Relaxed structures from a DFT study of these cases:
- the reaction OH* + BuSH → SBu* + H2O (BuSH = butanethiol) on TiN(111), with a full layer of O in the places of the next N, and H on one O in three
- butanethiol adsorbed on TiN(111), with a full layer of O in the places of the next N, and H on one O in three

They can include metastable forms and reference structures, such as a clean host or a free molecule. Learned potentials proposed many of the starting structures, and made any amorphous part.

A slab (C4H12N36O23STi48), relaxed in r2SCAN+rVV10 with the first 48 atoms held:
124
Lattice="10.3475 0 0 -5.1737 8.9612 0 0 0 32.5" pbc="T T F"
O 1.725 0 6
O 6.898 0 6
O -0.862 1.494 6
O 4.312 1.494 6
O 1.725 2.987 6
O 6.898 2.987 6
O -0.862 4.481 6
O 4.312 4.481 6
O -3.449 5.974 6
O 1.725 5.974 6
O -0.862 7.468 6
O 4.312 7.468 6
Ti 3.449 0 6.95
Ti 8.623 0 6.95
Ti 0.862 1.494 6.95
Ti 6.036 1.494 6.95
Ti -1.725 2.987 6.95
Ti 3.449 2.987 6.95
Ti 0.862 4.481 6.95
Ti 6.036 4.481 6.95
Ti -1.725 5.974 6.95
Ti 3.449 5.974 6.95
Ti -4.312 7.468 6.95
Ti 0.862 7.468 6.95
N 0 0 8.169
N 5.174 0 8.169
N 2.587 1.494 8.169
N 7.761 1.494 8.169
N 0 2.987 8.169
N 5.174 2.987 8.169
N -2.587 4.481 8.169
N 2.587 4.481 8.169
N 0 5.974 8.169
N 5.174 5.974 8.169
N -2.587 7.468 8.169
N 2.587 7.468 8.169
Ti 1.725 0 9.389
Ti 6.898 0 9.389
Ti -0.862 1.494 9.389
Ti 4.312 1.494 9.389
Ti 1.725 2.987 9.389
Ti 6.898 2.987 9.389
Ti -0.862 4.481 9.389
Ti 4.312 4.481 9.389
Ti -3.449 5.974 9.389
Ti 1.725 5.974 9.389
Ti -0.862 7.468 9.389
Ti 4.312 7.468 9.389
N 0.856 1.495 10.611
N 6.038 1.489 10.611
N -1.719 2.984 10.611
N 3.453 2.991 10.612
N 0.864 4.485 10.611
N 6.03 4.478 10.61
N -1.721 5.979 10.612
N 3.445 5.98 10.617
N 0.87 7.468 10.616
N 6.031 7.467 10.61
N -1.724 8.955 10.611
N 3.443 8.953 10.615
Ti 10.338 -0.001 11.842
Ti 2.584 1.494 11.819
Ti 7.764 1.491 11.844
Ti 0.012 3.004 11.826
Ti 5.185 2.968 11.825
Ti 2.59 4.487 11.85
Ti 7.759 4.478 11.82
Ti 0.004 5.983 11.849
Ti 5.166 5.974 11.846
Ti -2.608 7.466 11.824
Ti 0.001 8.956 11.847
Ti 2.587 7.463 11.855
N -0.853 1.507 13.057
N 4.319 1.505 13.059
N 1.707 2.988 13.059
N 6.881 2.984 13.059
N -0.853 4.465 13.06
N 4.314 4.474 13.064
N -3.441 5.986 13.057
N 1.732 5.981 13.077
N -0.878 7.466 13.062
N 4.298 7.46 13.074
N -3.441 8.946 13.056
N 1.728 8.949 13.076
Ti 3.492 0.066 14.243
Ti 0.897 1.424 14.233
Ti 3.368 2.979 14.235
Ti 8.544 2.977 14.24
Ti 6.082 4.544 14.236
Ti -1.686 5.904 14.239
Ti 5.964 7.468 14.247
Ti 8.641 0.025 14.281
Ti 6.073 1.429 14.256
Ti 0.901 4.546 14.256
Ti 3.475 5.927 14.317
Ti 0.822 7.462 14.301
O 0.044 0.012 15.254
O 5.135 0.035 15.268
O 2.582 1.487 15.253
O 7.751 1.536 15.266
O 2.579 4.426 15.262
O 7.762 4.476 15.251
O -0.04 5.94 15.262
O 5.225 5.951 15.259
O -0.003 2.978 15.379
O 5.168 2.993 15.376
O -2.585 7.467 15.378
S 2.573 7.499 15.959
H 0.005 2.995 16.341
H 5.161 2.995 16.338
H -2.605 7.485 16.341
H 4.994 7.133 17.301
H 9.215 0.541 17.463
H 1.342 0.115 17.623
C 2.485 8.063 17.713
H 1.655 8.771 17.721
C 4.953 7.708 18.23
C 3.793 8.693 18.155
H 2.22 7.183 18.301
H -3.243 7.678 18.549
C -4.058 8.402 18.455
H 4.763 6.986 19.034
H 8.8 0.19 19.138
H 1.113 0.036 19.372

A slab (H4N36O24Ti48), relaxed in r2SCAN+rVV10 with the first 48 atoms held:
112
Lattice="10.3475 0 0 -5.1737 8.9612 0 0 0 32.5" pbc="T T F"
O 1.725 0 6
O 6.898 0 6
O -0.862 1.494 6
O 4.312 1.494 6
O 1.725 2.987 6
O 6.898 2.987 6
O -0.862 4.481 6
O 4.312 4.481 6
O -3.449 5.974 6
O 1.725 5.974 6
O -0.862 7.468 6
O 4.312 7.468 6
Ti 3.449 0 6.95
Ti 8.623 0 6.95
Ti 0.862 1.494 6.95
Ti 6.036 1.494 6.95
Ti -1.725 2.987 6.95
Ti 3.449 2.987 6.95
Ti 0.862 4.481 6.95
Ti 6.036 4.481 6.95
Ti -1.725 5.974 6.95
Ti 3.449 5.974 6.95
Ti -4.312 7.468 6.95
Ti 0.862 7.468 6.95
N 0 0 8.17
N 5.174 0 8.17
N 2.587 1.494 8.17
N 7.761 1.494 8.17
N 0 2.987 8.17
N 5.174 2.987 8.17
N -2.587 4.481 8.17
N 2.587 4.481 8.17
N 0 5.974 8.17
N 5.174 5.974 8.17
N -2.587 7.468 8.17
N 2.587 7.468 8.17
Ti 1.725 0 9.389
Ti 6.898 0 9.389
Ti -0.862 1.494 9.389
Ti 4.312 1.494 9.389
Ti 1.725 2.987 9.389
Ti 6.898 2.987 9.389
Ti -0.862 4.481 9.389
Ti 4.312 4.481 9.389
Ti -3.449 5.974 9.389
Ti 1.725 5.974 9.389
Ti -0.862 7.468 9.389
Ti 4.312 7.468 9.389
N 0.86 1.497 10.612
N 6.034 1.497 10.612
N -1.721 2.987 10.612
N 3.453 2.987 10.612
N 0.86 4.476 10.612
N 6.034 4.476 10.612
N -1.727 5.977 10.612
N 3.447 5.978 10.612
N -4.307 7.467 10.613
N 0.866 7.467 10.612
N -1.727 8.957 10.612
N 3.447 8.957 10.612
Ti 2.585 1.493 11.833
Ti 7.759 1.493 11.833
Ti 2.586 4.479 11.833
Ti 7.76 4.479 11.833
Ti -0.001 5.973 11.832
Ti 5.172 5.973 11.833
Ti 0 8.959 11.832
Ti 5.174 8.959 11.833
Ti 0 2.987 11.851
Ti 5.174 2.987 11.85
Ti -2.587 7.468 11.85
Ti 2.587 7.468 11.85
N -0.857 1.503 13.067
N 4.317 1.502 13.067
N 1.711 2.986 13.067
N 6.885 2.986 13.067
N -0.856 4.469 13.067
N 4.317 4.468 13.067
N -3.444 5.983 13.067
N 1.73 5.983 13.067
N -0.876 7.466 13.067
N 4.298 7.467 13.067
N -3.443 8.949 13.067
N 1.73 8.949 13.067
Ti 3.489 0.07 14.25
Ti 8.663 0.069 14.249
Ti 0.903 1.421 14.248
Ti 6.077 1.421 14.248
Ti 3.366 2.986 14.248
Ti 8.54 2.985 14.248
Ti 0.903 4.549 14.249
Ti 6.076 4.549 14.249
Ti -1.684 5.901 14.249
Ti 3.49 5.902 14.249
Ti 0.779 7.466 14.248
Ti 5.953 7.466 14.248
O 2.586 1.491 15.268
O 7.76 1.491 15.268
O 2.586 4.479 15.268
O 7.759 4.479 15.268
O -0.001 5.972 15.268
O 5.173 5.972 15.268
O -0.001 8.959 15.268
O 5.172 8.959 15.268
O -0.001 2.985 15.38
O 5.173 2.985 15.38
O -2.588 7.466 15.38
O 2.586 7.466 15.38
H -0.002 2.984 16.342
H 5.172 2.983 16.342
H -2.589 7.464 16.342
H 2.585 7.465 16.342
